Relaxed structures from a DFT study of an O vacancy near the interface of monoclinic HfO2(001) on amorphous SiO2

They can include metastable forms and reference structures, such as a clean host or a free molecule. Learned potentials proposed many of the starting structures, and made any amorphous part.

A reaction's end (H2Hf50O177Si39, charge +2), relaxed in r2SCAN:
268
Lattice="11.4649 0 0 0.1224 11.5557 0 0 0 26.6217" pbc="T T T"
O 0.532 4.078 0.035
O 10.476 1.84 0.085
O 2.889 8.638 0.075
O 7.939 8.85 0.116
O 3.434 11.312 0.083
O 1.187 6.729 0.203
O 6.115 4.152 0.284
O 2.772 2.286 0.501
O 9.65 5.287 0.549
O 0.592 9.303 0.492
O 7.442 0.251 0.621
Hf 5.67 11.398 0.649
O 5.487 6.998 0.734
Hf 3.573 6.778 0.898
Hf 9.998 9.017 0.954
Hf 0.77 2.232 1.192
Hf 7.732 4.5 1.206
Hf 9.118 0.79 1.377
Hf 4.697 3.186 1.354
Hf 2.397 10.091 1.527
Hf 0.135 5.583 1.562
Hf 6.828 7.996 1.666
O 1.178 0.307 1.768
O 8.284 2.695 1.792
O 3.597 4.91 1.751
O 5.836 9.723 1.88
O 10.638 7.359 2.006
O 5.464 1.457 2.361
O 10.121 10.696 2.396
O 0.91 3.769 2.531
O 7.749 6.164 2.461
O 3.28 8.348 2.56
O 10.806 1.752 2.726
O 8.613 8.672 2.724
O 6.281 4.037 2.805
O 1.648 6.265 2.849
O 3.84 10.965 2.775
O 3.525 2.849 3.217
O 10.33 5.117 3.236
O 8.136 0.564 3.284
O 1.234 9.729 3.264
O 5.879 7.573 3.492
Hf 7.123 2.295 3.646
Hf 0.327 11.552 3.624
Hf 2.619 4.617 3.676
Hf 9.495 6.964 3.687
Hf 4.823 9.343 3.724
Hf 3.965 1.051 4.002
Hf 10.864 3.354 4.119
Hf 1.768 7.932 4.109
Hf 8.658 10.306 4.074
Hf 6.313 5.685 4.151
O 1.925 0.791 4.406
O 6.646 10.032 4.448
O 8.854 3.038 4.488
O 4.315 5.377 4.498
O 11.221 7.55 4.577
O 5.853 1.304 5.03
O 10.539 10.54 5.043
O 1.301 3.638 5.103
O 8.216 5.919 5.123
O 3.641 8.238 5.162
O 11.135 1.464 5.328
O 4.358 10.721 5.342
O 6.589 3.766 5.363
O 2.057 6.077 5.446
O 8.936 8.38 5.377
O 3.579 2.063 5.899
O 1.355 8.984 5.914
O 8.274 11.28 5.947
O 10.501 4.382 5.961
O 5.96 6.576 6.063
Hf 1.58 1.741 6.256
Hf 8.491 4.032 6.29
Hf 10.844 8.646 6.305
Hf 6.27 10.949 6.274
Hf 3.931 6.351 6.372
Hf 9.9 0.423 6.684
Hf 5.309 2.731 6.679
Hf 3.1 9.663 6.717
Hf 0.772 5.065 6.768
Hf 7.702 7.34 6.765
O 2.124 11.456 7.035
O 8.954 2.221 7.127
O 6.688 9.092 7.084
O 4.4 4.541 7.198
O 11.317 6.875 7.255
O 10.869 10.285 7.645
O 6.196 1.041 7.656
O 1.657 3.382 7.732
O 8.591 5.624 7.797
O 3.992 7.961 7.775
O 0.087 1.322 7.944
O 7.003 3.586 7.933
O 4.773 10.508 7.929
O 9.342 8.194 8.042
O 2.454 5.911 8.075
O 4.278 2.428 8.549
O 1.993 9.315 8.5
O 8.863 0.101 8.561
O 11.106 4.725 8.64
O 6.648 7.003 8.7
Hf 7.881 1.837 8.888
Hf 5.667 8.785 8.92
Hf 1.065 11.136 8.856
Hf 3.291 4.168 8.96
Hf 10.268 6.553 9.018
Hf 4.684 0.572 9.273
Hf 7.06 5.115 9.268
Hf 9.389 9.843 9.339
Hf 0.115 2.899 9.375
Hf 2.49 7.598 9.404
O 2.68 0.242 9.666
O 7.391 9.567 9.656
O 9.575 2.52 9.872
O 0.552 7.128 9.889
O 5.155 4.968 9.988
O 11.268 10.129 10.212
O 6.568 0.773 10.255
O 1.959 3.157 10.323
O 4.417 7.66 10.434
O 0.406 1.003 10.54
O 7.264 3.255 10.504
O 5.117 10.172 10.511
O 2.768 5.527 10.675
O 8.515 5.536 10.692
O 9.767 7.894 10.759
O 4.285 1.601 11.057
O 2.138 8.834 11.108
O 8.95 10.846 11.185
O 11.153 3.951 11.261
Hf 2.282 1.173 11.523
Hf 9.123 3.622 11.624
Hf 7.042 10.35 11.58
Hf 4.429 5.902 11.653
Hf 0.193 8.279 11.698
Hf 6.089 2.131 11.784
Hf 10.729 11.515 11.845
Hf 3.872 9.443 11.946
Hf 1.465 4.522 12.088
O 7.309 8.458 12.113
Hf 8.666 7.038 12.399
O 3.051 11.122 12.355
O 4.951 3.824 12.488
O 1.449 6.83 12.554
O 10.981 9.807 12.712
O 9.603 1.674 12.764
O 7.201 0.636 12.859
O 2.505 2.839 12.854
O 7.568 3.063 13.041
O 3.943 7.655 13.043
O 0.706 0.629 13.105
O 9.325 4.993 13.129
H 6.309 5.582 13.114
O 5.497 10.436 13.096
O 10.572 7.077 13.228
O 3.198 5.352 13.321
H 6.26 6.33 13.261
O 4.765 1.53 13.59
Si 8.218 1.682 13.645
Si 3.97 3.026 13.557
O 0.433 4.723 13.724
Si 2.635 6.854 13.654
Si 10.579 5.574 14.027
O 1.578 9.799 14.26
Si 5.172 11.542 14.253
O 8.223 7.093 14.367
Si 0.86 11.295 14.455
O 10.802 11.099 15.021
O 3.853 3.448 15.061
O 2.189 7.38 15.106
O 3.953 10.929 15.074
O 8.19 1.668 15.26
O 6.153 0.218 15.387
O 10.382 5.403 15.61
Si 1.544 8.807 15.568
O 8.909 9.291 15.631
O 1.588 0.421 15.665
Si 8.288 7.782 15.814
O 11.454 8.712 15.967
Si 10.338 9.908 16.041
Si 6.885 1.368 16.246
Si 2.931 11.1 16.307
O 5.983 2.718 16.407
O 6.798 7.832 16.408
Si 4.585 3.558 16.493
O 4.76 5.143 16.724
O 2.407 9.598 16.696
O 9.138 7.052 17.012
Si 10.304 5.941 17.144
O 3.469 0.317 17.541
O 3.525 2.961 17.538
O 10.313 10.523 17.511
O 0.256 6.601 17.557
O 4.607 7.691 17.645
O 7.206 0.775 17.706
Si 6.113 8.306 17.786
O 6.347 9.894 17.847
Si 4.255 6.125 17.923
O 2.684 5.967 18.17
O 10.036 4.806 18.301
Si 3.1 1.662 18.39
O 1.526 1.626 18.713
Si 7.047 11.066 18.722
Si 1.278 6.419 18.798
Si 10.096 10.648 19.102
O 5.094 5.614 19.203
O 6.7 7.694 19.18
O 8.49 10.679 19.365
O 10.725 0.43 19.587
O 1.439 7.8 19.598
O 4.014 1.705 19.7
Si 10.764 4.454 19.749
O 0.687 5.287 19.784
Si 0.422 1.502 19.903
O 10.803 9.4 19.86
O 5.957 11.343 19.877
O 11.114 2.905 19.976
Si 6.208 6.418 20.048
O 7.464 5.472 20.356
Si 0.783 8.973 20.472
O 1.841 10.21 20.462
Si 4.859 0.77 20.704
O 9.858 4.871 21.023
O 1.235 1.073 21.263
O 5.906 1.697 21.5
O 5.483 6.801 21.458
O 3.718 0.013 21.606
Si 8.375 5.014 21.61
Si 2.229 11.289 21.626
O 5.249 4.173 21.957
O 0.582 8.514 22.019
O 7.782 3.592 22.181
Si 6.28 2.989 22.367
Si 5.043 5.675 22.535
O 8.318 6.175 22.765
O 1.73 10.63 23.049
O 3.544 5.797 23.064
Si 0.765 9.339 23.396
O 6.055 2.468 23.898
O 5.984 5.8 23.852
Si 7.371 6.571 24.032
O 10.789 9.796 23.958
O 10.116 0.69 24.314
O 1.683 4.715 24.342
O 7.095 8.136 24.286
O 11.242 2.974 24.393
Si 3.21 5.164 24.522
O 8.28 10.388 24.489
O 3.519 1.406 24.57
O 1.345 8.387 24.574
O 10.668 5.477 24.756
Si 9.807 10.752 24.787
Si 4.794 2.415 24.878
O 4.103 3.865 24.927
Si 0.317 4.354 25.043
Si 11.079 1.604 25.182
Si 7.27 9.4 25.289
O 8.099 5.997 25.381
O 1.111 1.063 25.674
O 3.465 6.215 25.673
O 5.936 10.189 25.708
Si 9.663 6.193 25.789
Si 2.748 1.079 25.958
O 10.124 7.703 26.01
Si 1.389 8.208 26.169
O 5.2 1.812 26.357
O 9.969 10.765 26.414

A reaction's end (H2Hf50O177Si39, charge +2), relaxed in HSE06:
268
Lattice="11.4649 0 0 0.1224 11.5557 0 0 0 26.6217" pbc="T T T"
O 0.531 4.084 0.049
O 10.49 1.837 0.103
O 2.887 8.647 0.086
O 7.947 8.845 0.112
O 3.447 11.327 0.1
O 1.198 6.739 0.226
O 6.136 4.153 0.312
O 2.783 2.3 0.518
O 9.637 5.295 0.538
O 0.596 9.306 0.506
O 7.452 0.267 0.62
Hf 5.689 11.404 0.645
O 5.482 7.019 0.74
Hf 3.572 6.788 0.905
Hf 10.005 9.017 0.961
Hf 0.782 2.237 1.206
Hf 7.744 4.497 1.237
Hf 9.122 0.794 1.392
Hf 4.706 3.196 1.375
Hf 2.4 10.099 1.541
Hf 0.128 5.591 1.573
Hf 6.827 8.007 1.671
O 1.188 0.316 1.785
O 8.295 2.693 1.818
O 3.609 4.923 1.77
O 5.845 9.74 1.894
O 10.632 7.36 2.019
O 5.462 1.465 2.373
O 10.121 10.7 2.408
O 0.903 3.78 2.541
O 7.743 6.174 2.471
O 3.275 8.356 2.57
O 10.818 1.753 2.737
O 8.615 8.674 2.733
O 6.296 4.036 2.827
O 3.838 10.963 2.798
O 1.643 6.267 2.859
O 3.525 2.855 3.224
O 10.319 5.118 3.235
O 8.131 0.558 3.285
O 1.236 9.735 3.272
O 5.874 7.58 3.487
Hf 0.329 11.553 3.635
Hf 7.129 2.291 3.66
Hf 2.618 4.624 3.682
Hf 9.493 6.967 3.699
Hf 4.825 9.347 3.733
Hf 3.961 1.057 4.013
Hf 10.858 3.357 4.133
Hf 1.76 7.936 4.119
Hf 8.658 10.308 4.088
Hf 6.31 5.697 4.162
O 1.926 0.793 4.422
O 8.851 3.038 4.507
O 4.315 5.39 4.505
O 6.649 10.019 4.478
O 11.218 7.559 4.589
O 5.848 1.313 5.043
O 1.293 3.642 5.109
O 8.207 5.929 5.13
O 10.534 10.55 5.057
O 3.633 8.25 5.17
O 11.139 1.466 5.34
O 6.593 3.777 5.38
O 2.059 6.08 5.445
O 8.945 8.381 5.401
O 4.369 10.72 5.356
O 3.581 2.066 5.899
O 1.355 8.984 5.927
O 8.272 11.308 5.934
O 10.494 4.39 5.959
O 5.957 6.611 6.063
Hf 1.583 1.747 6.263
Hf 8.486 4.052 6.301
Hf 10.852 8.632 6.331
Hf 6.276 10.965 6.281
Hf 3.928 6.368 6.368
Hf 9.9 0.419 6.691
Hf 5.302 2.752 6.686
Hf 3.099 9.668 6.73
Hf 0.764 5.072 6.774
Hf 7.699 7.352 6.785
O 8.959 2.232 7.14
O 6.728 9.13 7.144
O 2.129 11.458 7.055
O 4.38 4.551 7.175
O 11.3 6.863 7.264
O 6.194 1.063 7.67
O 1.64 3.377 7.731
O 10.86 10.288 7.661
O 8.566 5.644 7.79
O 3.993 7.972 7.786
O 4.782 10.523 7.938
O 0.089 1.304 7.954
O 7.008 3.619 7.964
O 2.445 5.926 8.069
O 9.345 8.188 8.084
O 8.805 0.075 8.538
O 4.264 2.44 8.533
O 1.995 9.312 8.514
O 11.115 4.715 8.636
O 6.65 7.018 8.718
Hf 7.897 1.857 8.869
Hf 5.661 8.801 8.932
Hf 1.072 11.127 8.864
Hf 3.316 4.205 8.962
Hf 10.238 6.517 9.058
Hf 4.669 0.606 9.267
Hf 7.076 5.15 9.332
Hf 0.151 2.898 9.363
Hf 2.482 7.58 9.426
Hf 9.378 9.844 9.358
O 2.689 0.261 9.677
O 7.395 9.494 9.796
O 9.611 2.464 9.868
O 5.113 4.919 9.921
O 0.516 7.133 9.931
O 11.245 10.134 10.219
O 6.57 0.81 10.275
O 1.994 3.187 10.32
O 4.42 7.719 10.421
O 7.314 3.291 10.508
O 8.802 5.473 10.521
O 5.119 10.229 10.508
O 0.443 1.001 10.552
O 2.815 5.589 10.663
O 9.698 7.912 10.825
O 4.308 1.645 11.055
O 2.119 8.849 11.117
O 8.954 10.925 11.172
O 11.212 3.908 11.251
Hf 2.308 1.207 11.53
Hf 7.019 10.569 11.525
Hf 9.199 3.587 11.581
Hf 4.569 5.927 11.652
H 6.631 6.14 11.653
Hf 0.165 8.282 11.724
Hf 6.098 2.236 11.792
Hf 10.752 11.532 11.849
Hf 3.851 9.469 11.916
Hf 1.526 4.564 12.043
Hf 8.63 6.913 12.359
O 7.393 8.671 12.401
O 3.071 11.158 12.361
O 4.987 3.879 12.516
O 1.453 6.877 12.596
O 10.996 9.832 12.723
O 9.618 1.68 12.78
O 2.536 2.884 12.846
O 7.194 0.714 12.854
O 7.61 3.106 13.026
O 3.994 7.69 13.014
O 0.703 0.634 13.132
O 9.346 4.978 13.08
O 5.519 10.487 13.088
O 10.52 7.046 13.227
O 3.248 5.39 13.285
H 7.03 8.638 13.295
O 4.78 1.592 13.588
Si 8.232 1.736 13.649
Si 3.983 3.09 13.567
Si 2.691 6.886 13.632
O 0.468 4.73 13.677
Si 10.603 5.537 13.991
Si 5.054 0.047 14.238
O 8.073 7.016 14.301
O 1.607 9.811 14.265
Si 0.851 11.283 14.471
O 3.863 3.491 15.073
O 2.293 7.41 15.098
O 3.957 11.01 15.064
O 10.811 11.041 15.062
O 8.193 1.71 15.26
O 6.167 0.259 15.365
O 8.986 9.127 15.524
O 10.38 5.318 15.562
Si 1.615 8.816 15.565
O 1.566 0.424 15.682
Si 8.255 7.681 15.763
O 11.537 8.671 15.98
Si 10.359 9.801 16.024
Si 6.89 1.4 16.245
Si 2.937 11.139 16.302
O 5.988 2.745 16.417
O 6.793 7.871 16.389
Si 4.597 3.592 16.504
O 4.767 5.173 16.743
O 2.465 9.623 16.686
O 9.062 6.896 16.944
Si 10.265 5.83 17.102
O 3.458 0.359 17.539
O 3.54 2.994 17.547
O 0.182 6.533 17.542
O 10.205 10.35 17.507
O 4.604 7.713 17.637
O 7.204 0.785 17.695
Si 6.112 8.315 17.78
Si 4.222 6.157 17.921
O 6.355 9.899 17.861
O 2.645 6.012 18.126
O 10.009 4.692 18.251
Si 3.093 1.7 18.39
O 1.518 1.684 18.695
Si 7.038 11.087 18.723
Si 1.219 6.368 18.771
Si 10.064 10.603 19.088
O 5.021 5.65 19.224
O 6.692 7.677 19.161
O 10.752 0.384 19.45
O 8.471 10.714 19.389
O 1.323 7.729 19.609
O 3.986 1.726 19.711
Si 10.73 4.381 19.712
O 0.67 5.187 19.72
Si 0.404 1.466 19.859
O 10.752 9.391 19.911
O 5.94 11.378 19.86
O 11.05 2.837 19.991
Si 6.175 6.421 20.041
O 7.415 5.447 20.325
Si 0.729 8.922 20.493
O 1.824 10.125 20.458
Si 4.828 0.776 20.7
O 9.82 4.856 20.959
O 1.2 0.998 21.209
O 5.856 1.697 21.522
O 5.478 6.812 21.459
Si 8.346 5.001 21.567
Si 2.207 11.23 21.593
O 3.811 11.536 21.565
O 5.245 4.186 21.975
O 0.547 8.476 22.044
O 7.765 3.581 22.152
Si 6.264 2.99 22.371
Si 5.044 5.691 22.543
O 8.305 6.174 22.707
O 1.72 10.598 23.026
O 3.547 5.807 23.079
Si 0.752 9.321 23.404
O 5.994 5.837 23.845
O 6.062 2.474 23.904
Si 7.392 6.592 23.992
O 10.787 9.798 23.967
O 10.14 0.691 24.331
O 7.129 8.156 24.258
O 11.24 2.98 24.414
O 1.704 4.685 24.356
Si 3.22 5.166 24.534
O 8.288 10.407 24.498
O 3.529 1.422 24.587
O 1.339 8.39 24.591
O 10.702 5.491 24.765
Si 9.815 10.759 24.798
Si 4.805 2.426 24.89
O 4.129 3.879 24.934
Si 0.331 4.355 25.057
Si 11.093 1.611 25.203
O 8.133 6.015 25.324
Si 7.286 9.404 25.285
O 1.128 1.087 25.695
O 3.457 6.214 25.685
O 5.952 10.185 25.713
Si 9.676 6.199 25.78
Si 2.767 1.097 25.979
O 10.143 7.702 26.027
Si 1.389 8.213 26.185
O 5.203 1.823 26.368
O 9.973 10.764 26.423

A reaction's end (H2Hf50O177Si39, charge +2), relaxed in HSE06:
268
Lattice="11.4649 0 0 0.1224 11.5557 0 0 0 26.6217" pbc="T T T"
O 0.53 4.083 0.043
O 10.488 1.838 0.095
O 2.89 8.644 0.079
O 7.946 8.848 0.108
O 3.444 11.322 0.092
O 1.201 6.738 0.218
O 6.132 4.146 0.3
O 2.782 2.296 0.509
O 9.641 5.293 0.54
O 0.598 9.305 0.496
O 7.451 0.261 0.623
Hf 5.686 11.401 0.639
O 5.486 7.008 0.738
Hf 3.574 6.785 0.896
Hf 10.005 9.018 0.952
Hf 0.781 2.236 1.196
Hf 7.74 4.498 1.223
Hf 9.123 0.796 1.386
Hf 4.704 3.192 1.364
Hf 2.401 10.097 1.532
Hf 0.132 5.59 1.566
Hf 6.828 8.004 1.664
O 1.188 0.314 1.777
O 8.294 2.696 1.808
O 3.609 4.92 1.764
O 5.837 9.73 1.88
O 10.636 7.361 2.011
O 5.465 1.465 2.367
O 10.122 10.702 2.399
O 0.907 3.777 2.535
O 7.747 6.171 2.466
O 3.277 8.354 2.563
O 10.819 1.754 2.728
O 8.617 8.675 2.719
O 6.295 4.037 2.815
O 3.84 10.964 2.787
O 1.648 6.265 2.854
O 3.525 2.851 3.214
O 10.327 5.119 3.231
O 8.141 0.565 3.286
O 1.238 9.734 3.262
O 5.88 7.578 3.486
Hf 0.332 11.554 3.625
Hf 7.128 2.293 3.651
Hf 2.623 4.62 3.673
Hf 9.495 6.967 3.687
Hf 4.826 9.345 3.724
Hf 3.963 1.055 4.006
Hf 10.864 3.357 4.123
Hf 1.766 7.935 4.111
Hf 8.657 10.308 4.077
Hf 6.313 5.691 4.156
O 1.927 0.795 4.414
O 8.857 3.039 4.497
O 4.318 5.377 4.507
O 6.648 10.034 4.453
O 11.221 7.557 4.578
O 5.85 1.31 5.034
O 10.536 10.547 5.045
O 1.298 3.644 5.106
O 8.213 5.927 5.128
O 3.638 8.245 5.163
O 11.142 1.467 5.329
O 4.367 10.721 5.344
O 6.597 3.768 5.367
O 2.064 6.079 5.444
O 8.942 8.382 5.374
O 3.581 2.07 5.895
O 1.357 8.991 5.909
O 8.277 11.287 5.942
O 10.502 4.39 5.955
O 5.961 6.587 6.058
Hf 1.585 1.747 6.255
Hf 8.496 4.038 6.29
Hf 10.849 8.658 6.299
Hf 6.274 10.957 6.271
Hf 3.935 6.358 6.369
Hf 9.9 0.433 6.686
Hf 5.309 2.741 6.681
Hf 3.1 9.672 6.717
Hf 0.774 5.072 6.765
Hf 7.702 7.348 6.768
O 2.126 11.462 7.039
O 8.957 2.228 7.133
O 6.694 9.101 7.09
O 4.405 4.55 7.205
O 11.322 6.883 7.252
O 10.867 10.295 7.644
O 6.191 1.049 7.656
O 1.655 3.39 7.733
O 8.589 5.634 7.804
O 3.989 7.97 7.774
O 0.092 1.326 7.944
O 7.01 3.59 7.932
O 4.78 10.512 7.928
O 9.35 8.2 8.036
O 2.46 5.914 8.068
O 4.277 2.434 8.544
O 1.996 9.322 8.496
O 8.859 0.104 8.554
O 11.108 4.73 8.63
O 6.646 7.006 8.691
Hf 7.878 1.841 8.885
Hf 5.668 8.789 8.915
Hf 1.066 11.139 8.853
Hf 3.288 4.171 8.955
Hf 10.28 6.561 9.002
Hf 4.68 0.577 9.272
Hf 7.055 5.12 9.268
Hf 9.384 9.851 9.337
Hf 0.108 2.905 9.377
Hf 2.49 7.602 9.398
O 2.679 0.251 9.665
O 7.391 9.564 9.664
O 9.574 2.524 9.872
O 0.556 7.133 9.883
O 5.156 4.976 9.992
O 11.26 10.138 10.206
O 6.56 0.782 10.254
O 1.95 3.166 10.325
O 4.413 7.666 10.43
O 0.409 1.006 10.542
O 7.266 3.253 10.495
O 5.121 10.171 10.51
O 2.77 5.528 10.668
O 8.478 5.538 10.716
O 9.775 7.877 10.756
O 4.282 1.611 11.049
O 2.136 8.828 11.101
O 11.147 3.961 11.249
O 8.951 10.847 11.181
Hf 2.286 1.179 11.52
Hf 9.119 3.625 11.62
Hf 4.426 5.909 11.649
Hf 7.045 10.348 11.581
Hf 0.191 8.275 11.692
Hf 6.085 2.138 11.78
Hf 10.731 11.514 11.843
Hf 3.867 9.446 11.94
Hf 1.462 4.527 12.079
O 7.319 8.464 12.124
O 3.043 11.121 12.341
Hf 8.666 7.035 12.406
O 4.952 3.833 12.486
O 1.443 6.825 12.551
O 10.989 9.806 12.703
O 9.594 1.67 12.761
O 7.192 0.641 12.855
O 2.508 2.846 12.851
O 7.569 3.061 13.03
O 3.933 7.653 13.029
O 0.696 0.62 13.113
O 9.326 4.991 13.124
O 5.489 10.444 13.092
H 6.241 5.604 13.181
O 10.567 7.07 13.235
O 3.193 5.352 13.31
H 6.196 6.356 13.31
O 4.766 1.543 13.575
Si 8.212 1.683 13.639
Si 3.97 3.04 13.551
Si 2.63 6.851 13.645
O 0.43 4.72 13.714
Si 10.578 5.565 14.023
Si 5.048 0.003 14.241
O 1.577 9.796 14.262
O 8.207 7.066 14.37
Si 0.844 11.28 14.458
O 10.793 11.07 15.03
O 3.871 3.455 15.056
O 2.198 7.382 15.095
O 3.942 10.974 15.06
O 8.182 1.675 15.252
O 6.147 0.232 15.376
O 10.385 5.375 15.602
Si 1.562 8.807 15.568
O 8.934 9.24 15.635
O 1.562 0.407 15.674
Si 8.287 7.747 15.819
O 11.484 8.708 15.994
Si 10.347 9.879 16.054
Si 6.883 1.372 16.243
Si 2.924 11.108 16.298
O 5.985 2.72 16.419
O 6.803 7.831 16.417
Si 4.588 3.558 16.495
O 4.753 5.141 16.735
O 2.44 9.595 16.681
O 9.121 6.994 17.009
Si 10.296 5.896 17.139
O 3.446 0.321 17.538
O 3.524 2.955 17.529
O 10.296 10.492 17.521
O 0.238 6.567 17.56
O 4.611 7.685 17.648
O 7.206 0.765 17.695
Si 6.115 8.299 17.793
Si 4.245 6.125 17.929
O 6.351 9.884 17.864
O 2.675 5.979 18.171
O 10.037 4.757 18.289
Si 3.091 1.665 18.387
O 1.52 1.643 18.715
Si 7.048 11.067 18.722
Si 1.26 6.397 18.799
Si 10.089 10.641 19.108
O 5.074 5.613 19.211
O 6.696 7.68 19.183
O 8.486 10.69 19.373
O 10.729 0.421 19.569
O 1.395 7.773 19.608
O 4.005 1.701 19.694
Si 10.757 4.426 19.743
O 0.682 5.253 19.775
Si 0.42 1.489 19.902
O 10.788 9.401 19.882
O 5.961 11.358 19.872
O 11.102 2.884 19.998
Si 6.196 6.41 20.048
O 7.443 5.454 20.346
Si 0.764 8.955 20.484
O 1.838 10.175 20.465
Si 4.851 0.77 20.698
O 9.842 4.861 21.002
O 1.233 1.042 21.252
O 5.883 1.701 21.503
O 5.475 6.799 21.455
Si 8.363 5.004 21.594
Si 2.229 11.262 21.615
O 3.836 11.552 21.587
O 5.251 4.177 21.973
O 0.569 8.501 22.031
O 7.776 3.585 22.174
Si 6.275 2.987 22.369
Si 5.044 5.682 22.54
O 8.312 6.175 22.735
O 1.738 10.612 23.041
O 3.546 5.797 23.071
Si 0.766 9.333 23.399
O 5.99 5.828 23.846
O 6.058 2.462 23.898
Si 7.384 6.587 24.007
O 10.798 9.803 23.961
O 10.134 0.692 24.324
O 7.117 8.151 24.265
O 11.24 2.979 24.406
O 1.697 4.692 24.351
Si 3.217 5.16 24.526
O 8.292 10.398 24.487
O 3.525 1.415 24.579
O 1.345 8.39 24.583
O 10.69 5.486 24.761
Si 9.817 10.757 24.789
Si 4.8 2.418 24.881
O 4.121 3.87 24.927
Si 0.326 4.355 25.05
Si 11.089 1.61 25.194
O 8.12 6.013 25.346
Si 7.285 9.405 25.28
O 1.124 1.085 25.689
O 3.461 6.208 25.678
O 5.953 10.191 25.703
Si 9.671 6.197 25.781
Si 2.763 1.092 25.97
O 10.139 7.7 26.021
Si 1.392 8.211 26.176
O 5.199 1.816 26.36
O 9.973 10.764 26.415
